Relaxed structures: Cmcm TiSi2(010) on P63/mmc Li3P(0001)

6 cells of TiSi2(010) on 5 of Li3P(0001), with [001] along [1-100]; the film is strained by +2.6% and −0.1% in the plane and −0.4% along its normal. The learned potential PET-MAD placed the film on the substrate, for up to three pairs of terminations. DFT then relaxed up to 6 Å on each side of the interface, with the rest of the substrate held and the rest of the film rigid, and the same atoms of each slab alone.

The interface (90 Li, 30 P, 48 Si and 24 Ti atoms), relaxed in r2SCAN+rVV10:
192
Lattice="0 7.3111 0 -10.5526 -3.6555 0 0 0 48" pbc="T T F"
Li -8.441 -2.435 7.001
Li -10.551 1.22 7.001
Li -6.33 1.22 7.001
Li -2.109 1.22 7.001
Li -4.22 4.876 7.001
P -6.332 -1.218 8.136
P -8.443 2.437 8.136
P -4.222 2.437 8.136
P -0.001 2.437 8.136
P -2.111 6.093 8.136
Li -8.443 0 8.249
Li -4.221 0 8.249
Li 0 0 8.249
Li -6.332 3.655 8.249
Li -2.111 3.655 8.249
Li -8.444 -2.437 9.425
Li -6.333 1.218 9.425
Li -2.112 1.218 9.425
Li -4.223 4.874 9.425
Li -0.002 4.874 9.425
Li -6.334 -1.218 10.661
Li -8.444 2.437 10.661
Li -4.223 2.437 10.661
Li -0.002 2.437 10.661
Li -2.113 6.093 10.661
P -8.442 -2.437 11.899
Li -8.442 0 11.899
Li -4.221 0 11.899
Li 0 0 11.899
P -6.332 1.219 11.899
P -2.111 1.219 11.899
Li -6.332 3.656 11.899
Li -2.111 3.656 11.899
P -4.221 4.874 11.899
P 0 4.874 11.899
Li -6.332 -1.218 13.15
Li -8.442 2.437 13.15
Li -4.221 2.437 13.15
Li 0 2.437 13.15
Li -2.111 6.093 13.15
Li -8.442 -2.437 14.414
Li -6.332 1.219 14.414
Li -2.111 1.219 14.414
Li -4.221 4.874 14.414
Li 0 4.874 14.414
P -6.332 -1.218 15.666
Li -8.442 0 15.666
Li -4.221 0 15.666
Li 0 0 15.666
P -8.442 2.437 15.666
P -4.221 2.437 15.666
P 0 2.437 15.666
Li -6.332 3.656 15.666
Li -2.111 3.656 15.666
P -2.111 6.093 15.666
Li -8.442 -2.437 16.917
Li -6.332 1.219 16.917
Li -2.111 1.219 16.917
Li -4.221 4.874 16.917
Li 0 4.874 16.917
Li -6.332 -1.218 18.181
Li -8.442 2.437 18.181
Li -4.221 2.437 18.181
Li 0 2.437 18.181
Li -2.111 6.093 18.181
P -8.442 -2.437 19.433
Li -8.442 0 19.433
Li -4.221 0 19.433
Li 0 0 19.433
P -6.332 1.219 19.433
P -2.111 1.219 19.433
Li -6.332 3.656 19.433
Li -2.111 3.656 19.433
P -4.221 4.874 19.433
P 0 4.874 19.433
Li -6.332 -1.218 20.684
Li -8.442 2.437 20.684
Li -4.221 2.437 20.684
Li 0 2.437 20.684
Li -2.111 6.093 20.684
Li -8.442 -2.437 21.948
Li -6.332 1.219 21.948
Li -2.111 1.219 21.948
Li -4.221 4.874 21.948
Li 0 4.874 21.948
Li -4.223 0.009 23.082
Li -0.012 0.015 23.148
P -6.326 -1.21 23.172
Li -8.434 0.017 23.172
P -4.222 2.434 23.174
P -8.442 2.455 23.191
P -0.003 2.455 23.17
Li -6.343 3.657 23.227
Li -2.102 3.659 23.216
P -2.123 6.1 23.16
Li -4.241 4.974 24.386
Li -8.62 -2.329 24.473
Li -6.263 1.104 24.498
Li -2.159 1.092 24.453
Li -10.415 1.346 24.477
Li -6.377 -1.495 25.613
Li -4.139 2.642 25.577
Li -8.088 2.669 25.622
Li -0.374 2.669 25.594
Li -2.114 5.858 25.602
Li -4.263 0.059 26.756
Li -0.066 0.093 26.848
Li -8.445 0.089 26.857
P -4.267 4.925 26.927
P -8.365 -2.408 26.966
P -2.124 1.289 26.992
P -0.159 4.902 26.96
P -6.368 1.279 27.112
Li -6.357 3.682 27.497
Li -2.158 3.692 27.462
Li -4.229 2.615 27.837
Li -10.268 -1.063 27.898
Li -6.273 -0.994 27.931
Li -8.84 2.59 27.904
Li -2.28 6.331 27.911
Ti -7.973 -2.51 29.643
Ti -4.339 4.812 29.618
Ti -0.717 4.795 29.674
Ti -0.928 1.108 29.801
Ti -7.79 1.105 29.852
Ti -4.388 1.07 29.859
Si -6.1 2.988 30.097
Si -2.614 2.977 30.085
Si -9.623 2.959 30.234
Si -6.114 -0.751 30.327
Si -9.634 -0.707 30.252
Si -2.603 -0.737 30.298
Si -9.654 -2.547 31.794
Si -9.62 1.113 31.796
Si -6.115 1.131 31.833
Si -2.606 1.132 31.8
Si -6.123 4.721 31.78
Si -2.583 4.727 31.756
Ti -7.882 -0.738 32.425
Ti -4.354 -0.734 32.419
Ti -7.889 2.938 32.416
Ti -4.352 2.933 32.402
Ti -0.83 2.936 32.416
Ti -0.841 6.58 32.424
Si -7.874 -2.555 34.376
Si -9.636 -0.727 34.429
Si -6.118 -0.728 34.423
Si -2.598 -0.726 34.422
Si -7.88 1.101 34.379
Si -4.356 1.101 34.376
Si -0.839 1.102 34.377
Si -9.637 2.928 34.425
Si -6.118 2.924 34.417
Si -2.599 2.927 34.42
Si -4.358 4.756 34.37
Si -0.845 4.758 34.376
Ti -9.635 -2.556 36.367
Ti -9.635 1.1 36.367
Ti -6.117 1.1 36.367
Ti -2.599 1.1 36.367
Ti -6.117 4.755 36.367
Ti -2.599 4.755 36.367
Si -7.875 -0.727 36.98
Si -4.357 -0.727 36.98
Si -7.875 2.928 36.98
Si -4.357 2.928 36.98
Si -0.84 2.928 36.98
Si -0.84 6.584 36.98
Si -7.877 -2.557 38.566
Si -7.877 1.099 38.566
Si -4.36 1.099 38.566
Si -0.842 1.099 38.566
Si -4.36 4.754 38.566
Si -0.842 4.754 38.566
Ti -9.638 -0.73 39.067
Ti -6.121 -0.73 39.067
Ti -2.603 -0.73 39.067
Ti -9.638 2.926 39.067
Ti -6.121 2.926 39.067
Ti -2.603 2.926 39.067
Si -9.64 -2.55 41.066
Si -7.882 -0.73 41.089
Si -4.364 -0.73 41.089
Si -9.64 1.105 41.066
Si -6.122 1.105 41.066
Si -2.605 1.105 41.066
Si -7.882 2.926 41.089
Si -4.364 2.926 41.089
Si -0.847 2.926 41.089
Si -6.122 4.761 41.066
Si -2.605 4.761 41.066
Si -0.847 6.582 41.089

The strained slab of Cmcm TiSi2(010) alone (48 Si and 24 Ti atoms), relaxed in r2SCAN+rVV10:
72
Lattice="0 7.3111 0 -10.5526 -3.6555 0 0 0 25.6" pbc="T T F"
Ti -7.889 -2.539 7.164
Ti -7.889 1.117 7.164
Ti -4.372 1.117 7.164
Ti -0.854 1.117 7.164
Ti -4.372 4.772 7.164
Ti -0.854 4.772 7.164
Si -9.648 -0.711 7.348
Si -6.13 -0.711 7.348
Si -2.613 -0.711 7.348
Si -9.648 2.944 7.348
Si -6.13 2.944 7.348
Si -2.613 2.944 7.348
Si -9.648 -2.54 9.066
Si -9.648 1.116 9.066
Si -6.13 1.116 9.066
Si -2.613 1.116 9.066
Si -6.13 4.771 9.066
Si -2.613 4.771 9.066
Ti -7.889 -0.712 9.723
Ti -4.371 -0.712 9.723
Ti -7.889 2.943 9.723
Ti -4.371 2.943 9.723
Ti -0.854 2.943 9.723
Ti -0.854 6.599 9.723
Si -7.889 -2.539 11.683
Si -9.648 -0.711 11.736
Si -6.13 -0.711 11.736
Si -2.613 -0.711 11.736
Si -7.889 1.116 11.683
Si -4.371 1.116 11.683
Si -0.854 1.116 11.683
Si -9.648 2.944 11.736
Si -6.13 2.944 11.736
Si -2.613 2.944 11.736
Si -4.371 4.772 11.683
Si -0.854 4.772 11.683
Ti -9.647 -2.54 13.674
Ti -9.647 1.116 13.674
Ti -6.13 1.116 13.674
Ti -2.612 1.116 13.674
Ti -6.13 4.771 13.674
Ti -2.612 4.771 13.674
Si -7.888 -0.711 14.287
Si -4.37 -0.711 14.287
Si -7.888 2.945 14.287
Si -4.37 2.945 14.287
Si -0.853 2.945 14.287
Si -0.853 6.6 14.287
Si -7.89 -2.541 15.873
Si -7.89 1.115 15.873
Si -4.372 1.115 15.873
Si -0.855 1.115 15.873
Si -4.372 4.77 15.873
Si -0.855 4.77 15.873
Ti -9.651 -0.713 16.375
Ti -6.133 -0.713 16.375
Ti -2.616 -0.713 16.375
Ti -9.651 2.942 16.375
Ti -6.133 2.942 16.375
Ti -2.616 2.942 16.375
Si -9.653 -2.534 18.373
Si -7.895 -0.713 18.396
Si -4.377 -0.713 18.396
Si -9.653 1.122 18.373
Si -6.135 1.122 18.373
Si -2.618 1.122 18.373
Si -7.895 2.942 18.396
Si -4.377 2.942 18.396
Si -0.86 2.942 18.396
Si -6.135 4.777 18.373
Si -2.618 4.777 18.373
Si -0.86 6.598 18.396

The interface (90 Li, 30 P, 48 Si and 24 Ti atoms), relaxed in r2SCAN+rVV10:
192
Lattice="0 7.3111 0 -10.5526 -3.6555 0 0 0 48" pbc="T T F"
Li -8.441 -2.435 6.656
Li -10.551 1.22 6.656
Li -6.33 1.22 6.656
Li -2.109 1.22 6.656
Li -4.22 4.876 6.656
P -6.332 -1.218 7.79
P -8.443 2.437 7.79
P -4.222 2.437 7.79
P -0.001 2.437 7.79
P -2.111 6.093 7.79
Li -8.443 0 7.903
Li -4.221 0 7.903
Li 0 0 7.903
Li -6.332 3.655 7.903
Li -2.111 3.655 7.903
Li -8.444 -2.437 9.079
Li -6.333 1.218 9.079
Li -2.112 1.218 9.079
Li -4.223 4.874 9.079
Li -0.002 4.874 9.079
Li -6.334 -1.218 10.315
Li -8.444 2.437 10.315
Li -4.223 2.437 10.315
Li -0.002 2.437 10.315
Li -2.113 6.093 10.315
P -8.442 -2.437 11.553
Li -8.442 0 11.553
Li -4.221 0 11.553
Li 0 0 11.553
P -6.332 1.219 11.553
P -2.111 1.219 11.553
Li -6.332 3.656 11.553
Li -2.111 3.656 11.553
P -4.221 4.874 11.553
P 0 4.874 11.553
Li -6.332 -1.218 12.805
Li -8.442 2.437 12.805
Li -4.221 2.437 12.805
Li 0 2.437 12.805
Li -2.111 6.093 12.805
Li -8.442 -2.437 14.069
Li -6.332 1.219 14.069
Li -2.111 1.219 14.069
Li -4.221 4.874 14.069
Li 0 4.874 14.069
P -6.332 -1.218 15.32
Li -8.442 0 15.32
Li -4.221 0 15.32
Li 0 0 15.32
P -8.442 2.437 15.32
P -4.221 2.437 15.32
P 0 2.437 15.32
Li -6.332 3.656 15.32
Li -2.111 3.656 15.32
P -2.111 6.093 15.32
Li -8.442 -2.437 16.571
Li -6.332 1.219 16.571
Li -2.111 1.219 16.571
Li -4.221 4.874 16.571
Li 0 4.874 16.571
Li -6.332 -1.218 17.836
Li -8.442 2.437 17.836
Li -4.221 2.437 17.836
Li 0 2.437 17.836
Li -2.111 6.093 17.836
P -8.442 -2.437 19.087
Li -8.442 0 19.087
Li -4.221 0 19.087
Li 0 0 19.087
P -6.332 1.219 19.087
P -2.111 1.219 19.087
Li -6.332 3.656 19.087
Li -2.111 3.656 19.087
P -4.221 4.874 19.087
P 0 4.874 19.087
Li -6.332 -1.218 20.338
Li -8.442 2.437 20.338
Li -4.221 2.437 20.338
Li 0 2.437 20.338
Li -2.111 6.093 20.338
Li -8.442 -2.437 21.603
Li -6.332 1.219 21.603
Li -2.111 1.219 21.603
Li -4.221 4.874 21.603
Li 0 4.874 21.603
Li -2.112 3.656 22.698
P -2.112 6.085 22.804
P -6.349 -1.235 22.855
Li -8.454 -0.022 22.872
Li -4.226 -0.012 22.88
P -8.428 2.42 22.856
P -4.209 2.424 22.867
P -0.015 2.424 22.867
Li -10.551 3.644 22.881
Li -6.323 3.634 22.87
Li -2.114 1.272 24.038
Li -4.208 4.858 24.01
Li -0.021 4.861 24.01
Li -8.412 -2.509 24.124
Li -6.366 1.149 24.119
Li -2.119 6.277 25.298
Li -10.396 -1.277 25.426
Li -6.223 -1.274 25.367
Li -8.55 2.374 25.371
Li -4.389 2.376 25.428
Li -2.117 3.742 25.738
P -4.196 4.893 26.42
P -0.04 4.892 26.419
P -2.118 1.321 26.536
P -8.447 -2.63 26.735
P -6.344 1.025 26.72
Li -4.109 0.023 27.016
Li -0.127 0.02 27.006
Li -8.504 -0.212 27.173
Li -6.281 3.437 27.183
Li -2.118 5.62 27.731
Li -6.085 -1.435 27.76
Li -8.715 2.221 27.762
Li -3.578 2.998 27.794
Li -0.648 2.988 27.792
Si -2.115 0.797 28.943
Si -9.075 -2.875 29.075
Si -5.729 0.793 29.061
Si -9.149 0.625 29.877
Si -5.652 4.278 29.877
Si -2.125 4.262 29.956
Ti -3.888 -1.17 30.147
Ti -0.353 6.133 30.154
Ti -7.395 -1.18 30.27
Ti -7.41 2.48 30.271
Ti -3.897 2.468 30.33
Ti -0.351 2.461 30.331
Si -9.144 -1.2 32.234
Si -5.629 -1.186 32.196
Si -7.398 0.642 32.187
Si -3.882 0.632 32.151
Si -0.366 0.63 32.155
Si -2.121 2.448 32.249
Si -9.173 2.468 32.199
Si -5.656 2.458 32.233
Si -7.406 4.293 32.189
Si -3.886 4.294 32.208
Si -0.367 4.295 32.211
Si -2.126 6.129 32.164
Ti -9.165 -3.031 34.212
Ti -9.158 0.64 34.201
Ti -5.634 0.625 34.212
Ti -2.123 0.616 34.203
Ti -5.642 4.296 34.2
Ti -2.124 4.301 34.2
Si -7.4 -1.196 34.792
Si -3.883 -1.196 34.792
Si -7.4 2.46 34.792
Si -3.883 2.46 34.792
Si -0.365 2.46 34.792
Si -0.365 6.115 34.792
Si -7.4 0.632 36.339
Si -3.883 0.632 36.339
Si -0.365 0.632 36.339
Si -7.4 4.288 36.339
Si -3.883 4.287 36.339
Si -0.365 4.288 36.339
Ti -9.158 -1.195 36.915
Ti -5.641 -1.195 36.915
Ti -9.158 2.46 36.915
Ti -5.641 2.46 36.915
Ti -2.123 2.46 36.915
Ti -2.123 6.116 36.915
Si -9.161 -3.02 38.9
Si -7.398 -1.191 38.94
Si -3.881 -1.191 38.94
Si -9.161 0.636 38.9
Si -5.644 0.636 38.9
Si -2.126 0.636 38.9
Si -7.398 2.464 38.94
Si -3.881 2.464 38.94
Si -0.363 2.464 38.94
Si -5.644 4.291 38.9
Si -2.126 4.291 38.9
Si -0.363 6.12 38.94
Ti -7.405 0.631 40.882
Ti -3.887 0.631 40.882
Ti -0.37 0.631 40.882
Ti -7.405 4.287 40.882
Ti -3.887 4.287 40.882
Ti -0.37 4.287 40.882
Si -9.162 -1.198 41.436
Si -5.645 -1.198 41.436
Si -9.162 2.458 41.436
Si -5.645 2.458 41.436
Si -2.127 2.458 41.436
Si -2.127 6.113 41.436

The strained slab of Cmcm TiSi2(010) alone (48 Si and 24 Ti atoms), relaxed in r2SCAN+rVV10:
72
Lattice="0 7.3111 0 -10.5526 -3.6555 0 0 0 25.6" pbc="T T F"
Si -9.162 -3.073 7.029
Si -9.163 0.583 7.029
Si -5.645 0.583 7.029
Si -2.127 0.583 7.029
Si -5.645 4.238 7.029
Si -2.127 4.238 7.029
Ti -7.404 -1.245 7.464
Ti -3.886 -1.245 7.464
Ti -7.404 2.41 7.464
Ti -3.886 2.411 7.464
Ti -0.368 2.41 7.464
Ti -0.369 6.066 7.464
Si -7.404 0.583 9.422
Si -3.886 0.583 9.421
Si -0.369 0.583 9.422
Si -7.404 4.238 9.421
Si -3.886 4.238 9.422
Si -0.369 4.238 9.421
Si -9.162 -1.245 9.451
Si -5.645 -1.245 9.451
Si -9.162 2.41 9.451
Si -5.645 2.41 9.451
Si -2.127 2.41 9.451
Si -2.127 6.066 9.451
Ti -9.163 -3.073 11.426
Ti -9.163 0.583 11.426
Ti -5.645 0.583 11.426
Ti -2.128 0.583 11.426
Ti -5.645 4.238 11.426
Ti -2.128 4.238 11.426
Si -7.404 -1.245 12.03
Si -3.886 -1.245 12.03
Si -7.404 2.41 12.03
Si -3.886 2.41 12.03
Si -0.369 2.41 12.03
Si -0.369 6.066 12.03
Si -7.404 0.582 13.578
Si -3.886 0.582 13.578
Si -0.369 0.582 13.578
Si -7.404 4.238 13.578
Si -3.886 4.238 13.578
Si -0.369 4.238 13.578
Ti -9.162 -1.245 14.154
Ti -5.644 -1.245 14.154
Ti -9.162 2.411 14.154
Ti -5.644 2.411 14.154
Ti -2.127 2.411 14.154
Ti -2.127 6.066 14.154
Si -9.165 -3.07 16.138
Si -9.165 0.586 16.138
Si -5.647 0.586 16.138
Si -2.13 0.586 16.138
Si -5.647 4.242 16.138
Si -2.13 4.242 16.138
Si -7.402 -1.241 16.179
Si -3.884 -1.241 16.179
Si -7.402 2.414 16.179
Si -3.884 2.414 16.179
Si -0.367 2.414 16.179
Si -0.367 6.07 16.179
Ti -7.408 0.582 18.121
Ti -3.891 0.582 18.121
Ti -0.373 0.582 18.121
Ti -7.408 4.237 18.121
Ti -3.891 4.237 18.121
Ti -0.373 4.237 18.121
Si -9.166 -1.247 18.675
Si -5.648 -1.247 18.675
Si -9.166 2.408 18.675
Si -5.648 2.408 18.675
Si -2.131 2.408 18.675
Si -2.131 6.064 18.675

The interface (90 Li, 30 P, 48 Si and 24 Ti atoms), relaxed in r2SCAN+rVV10:
192
Lattice="0 7.3111 0 -10.5526 -3.6555 0 0 0 48" pbc="T T F"
Li -8.441 -2.435 6.76
Li -10.551 1.22 6.76
Li -6.33 1.22 6.76
Li -2.109 1.22 6.76
Li -4.22 4.876 6.76
P -6.332 -1.218 7.894
P -8.443 2.437 7.894
P -4.222 2.437 7.894
P -0.001 2.437 7.894
P -2.111 6.093 7.894
Li -8.443 0 8.007
Li -4.221 0 8.007
Li 0 0 8.007
Li -6.332 3.655 8.007
Li -2.111 3.655 8.007
Li -8.444 -2.437 9.183
Li -6.333 1.218 9.183
Li -2.112 1.218 9.183
Li -4.223 4.874 9.183
Li -0.002 4.874 9.183
Li -6.334 -1.218 10.419
Li -8.444 2.437 10.419
Li -4.223 2.437 10.419
Li -0.002 2.437 10.419
Li -2.113 6.093 10.419
P -8.442 -2.437 11.657
Li -8.442 0 11.657
Li -4.221 0 11.657
Li 0 0 11.657
P -6.332 1.219 11.657
P -2.111 1.219 11.657
Li -6.332 3.656 11.657
Li -2.111 3.656 11.657
P -4.221 4.874 11.657
P 0 4.874 11.657
Li -6.332 -1.218 12.908
Li -8.442 2.437 12.908
Li -4.221 2.437 12.908
Li 0 2.437 12.908
Li -2.111 6.093 12.908
Li -8.442 -2.437 14.173
Li -6.332 1.219 14.173
Li -2.111 1.219 14.173
Li -4.221 4.874 14.173
Li 0 4.874 14.173
P -6.332 -1.218 15.424
Li -8.442 0 15.424
Li -4.221 0 15.424
Li 0 0 15.424
P -8.442 2.437 15.424
P -4.221 2.437 15.424
P 0 2.437 15.424
Li -6.332 3.656 15.424
Li -2.111 3.656 15.424
P -2.111 6.093 15.424
Li -8.442 -2.437 16.675
Li -6.332 1.219 16.675
Li -2.111 1.219 16.675
Li -4.221 4.874 16.675
Li 0 4.874 16.675
Li -6.332 -1.218 17.94
Li -8.442 2.437 17.94
Li -4.221 2.437 17.94
Li 0 2.437 17.94
Li -2.111 6.093 17.94
P -8.442 -2.437 19.191
Li -8.442 0 19.191
Li -4.221 0 19.191
Li 0 0 19.191
P -6.332 1.219 19.191
P -2.111 1.219 19.191
Li -6.332 3.656 19.191
Li -2.111 3.656 19.191
P -4.221 4.874 19.191
P 0 4.874 19.191
Li -6.332 -1.218 20.442
Li -8.442 2.437 20.442
Li -4.221 2.437 20.442
Li 0 2.437 20.442
Li -2.111 6.093 20.442
Li -8.442 -2.437 21.707
Li -6.332 1.219 21.707
Li -2.111 1.219 21.707
Li -4.221 4.874 21.707
Li 0 4.874 21.707
P -6.338 -1.22 22.94
Li -6.333 3.661 22.871
Li -2.112 3.661 22.869
P -2.109 6.091 22.941
Li -8.454 -0.008 22.99
Li -4.223 0 23.021
P -8.444 2.436 22.969
P -4.223 2.44 22.951
P -0.002 2.434 22.969
Li -10.545 3.647 22.989
Li -8.394 -2.476 24.191
Li -6.434 1.296 24.16
Li -2.015 1.293 24.159
Li -4.223 4.841 24.162
Li -0.054 4.838 24.188
Li -6.311 -1.006 25.469
Li -4.226 2.094 25.458
Li -2.132 6.306 25.477
Li -10.415 -1.285 25.623
Li -8.589 2.369 25.622
Li -6.247 3.669 26.14
Li -2.199 3.67 26.116
P -4.224 4.962 26.607
P -8.351 -2.436 26.697
P -6.333 1.269 26.661
P -2.115 1.276 26.659
P -0.098 4.875 26.683
Li -10.519 -3.609 27.285
Li -8.49 0.051 27.287
Li -4.218 0.075 27.325
Li -6.292 -1.612 27.807
Li -2.157 5.657 27.818
Li -4.215 2.788 27.922
Li -7.754 2.849 28.059
Li -0.696 2.858 28.056
Si -4.224 1.118 30.035
Si -7.675 -2.512 30.064
Si -9.486 -0.701 30.097
Si -7.798 1.104 30.056
Si -0.647 1.102 30.052
Si -9.511 2.952 30.099
Si -5.966 3.018 30.128
Si -2.476 3.022 30.13
Si -4.219 4.796 30.07
Si -0.769 4.8 30.079
Si -5.953 -0.733 30.165
Si -2.491 -0.734 30.165
Ti -9.471 -2.522 32.104
Ti -9.522 1.128 32.108
Ti -5.995 1.133 32.057
Ti -2.448 1.136 32.055
Ti -5.972 4.782 32.191
Ti -2.469 4.781 32.194
Si -7.746 2.956 32.643
Si -4.224 2.954 32.648
Si -0.698 2.955 32.645
Si -7.741 -0.696 32.662
Si -4.219 -0.695 32.658
Si -0.698 6.616 32.66
Si -7.752 -2.528 34.248
Si -7.736 1.133 34.241
Si -4.221 1.131 34.242
Si -0.707 1.133 34.241
Si -0.691 4.783 34.249
Si -4.221 4.785 34.258
Ti -9.498 -0.698 34.835
Ti -5.98 -0.698 34.835
Ti -2.463 -0.698 34.835
Ti -9.498 2.958 34.835
Ti -5.98 2.958 34.835
Ti -2.463 2.958 34.835
Si -9.498 -2.525 36.806
Si -7.739 -0.698 36.827
Si -4.221 -0.698 36.827
Si -9.498 1.13 36.806
Si -5.98 1.13 36.806
Si -2.463 1.13 36.806
Si -7.739 2.958 36.827
Si -4.221 2.958 36.827
Si -0.704 2.958 36.827
Si -5.98 4.786 36.806
Si -2.463 4.786 36.806
Si -0.704 6.613 36.827
Ti -7.739 -2.529 38.773
Ti -7.739 1.127 38.773
Ti -4.221 1.127 38.773
Ti -0.703 1.127 38.773
Ti -4.221 4.782 38.773
Ti -0.703 4.782 38.773
Si -9.499 -0.7 39.413
Si -5.981 -0.7 39.413
Si -2.464 -0.7 39.413
Si -9.499 2.956 39.413
Si -5.981 2.956 39.413
Si -2.464 2.956 39.413
Si -9.5 -2.525 41.123
Si -9.5 1.13 41.123
Si -5.982 1.13 41.123
Si -2.465 1.13 41.123
Si -5.982 4.786 41.123
Si -2.465 4.786 41.123
Ti -7.741 -0.698 41.317
Ti -4.224 -0.698 41.317
Ti -7.741 2.958 41.317
Ti -4.224 2.958 41.317
Ti -0.706 2.958 41.317
Ti -0.706 6.613 41.317

The strained slab of Cmcm TiSi2(010) alone (48 Si and 24 Ti atoms), relaxed in r2SCAN+rVV10:
72
Lattice="0 7.3111 0 -10.5526 -3.6555 0 0 0 25.6" pbc="T T F"
Si -7.74 -2.518 7.102
Si -7.739 1.138 7.101
Si -4.221 1.138 7.101
Si -0.703 1.138 7.102
Si -4.221 4.793 7.101
Si -0.703 4.793 7.101
Si -9.497 -0.689 7.156
Si -5.981 -0.69 7.156
Si -2.461 -0.69 7.156
Si -9.498 2.966 7.156
Si -5.981 2.966 7.156
Si -2.461 2.966 7.155
Ti -9.498 -2.518 9.207
Ti -9.498 1.138 9.207
Ti -5.98 1.138 9.207
Ti -2.462 1.138 9.207
Ti -5.98 4.793 9.207
Ti -2.462 4.793 9.207
Si -7.739 -0.69 9.692
Si -4.221 -0.69 9.692
Si -7.739 2.966 9.692
Si -4.221 2.966 9.692
Si -0.704 2.966 9.692
Si -0.704 6.621 9.692
Si -7.739 -2.518 11.305
Si -7.739 1.138 11.305
Si -4.221 1.138 11.304
Si -0.704 1.138 11.305
Si -4.221 4.793 11.304
Si -0.704 4.793 11.305
Ti -9.498 -0.69 11.92
Ti -5.98 -0.69 11.92
Ti -2.463 -0.69 11.92
Ti -9.498 2.966 11.92
Ti -5.98 2.966 11.92
Ti -2.463 2.966 11.92
Si -9.498 -2.518 13.891
Si -7.739 -0.69 13.912
Si -4.221 -0.69 13.912
Si -9.498 1.138 13.891
Si -5.98 1.138 13.891
Si -2.463 1.138 13.891
Si -7.739 2.966 13.912
Si -4.221 2.966 13.912
Si -0.704 2.966 13.912
Si -5.98 4.794 13.891
Si -2.463 4.794 13.891
Si -0.704 6.621 13.912
Ti -7.739 -2.521 15.858
Ti -7.739 1.135 15.858
Ti -4.221 1.135 15.858
Ti -0.703 1.135 15.858
Ti -4.221 4.79 15.858
Ti -0.703 4.79 15.858
Si -9.499 -0.692 16.498
Si -5.981 -0.692 16.498
Si -2.464 -0.692 16.498
Si -9.499 2.964 16.498
Si -5.981 2.964 16.498
Si -2.464 2.964 16.498
Si -9.5 -2.517 18.208
Si -9.5 1.138 18.208
Si -5.982 1.138 18.208
Si -2.465 1.138 18.208
Si -5.982 4.794 18.208
Si -2.465 4.794 18.208
Ti -7.741 -0.69 18.402
Ti -4.224 -0.69 18.402
Ti -7.741 2.965 18.402
Ti -4.224 2.965 18.402
Ti -0.706 2.965 18.402
Ti -0.706 6.621 18.402
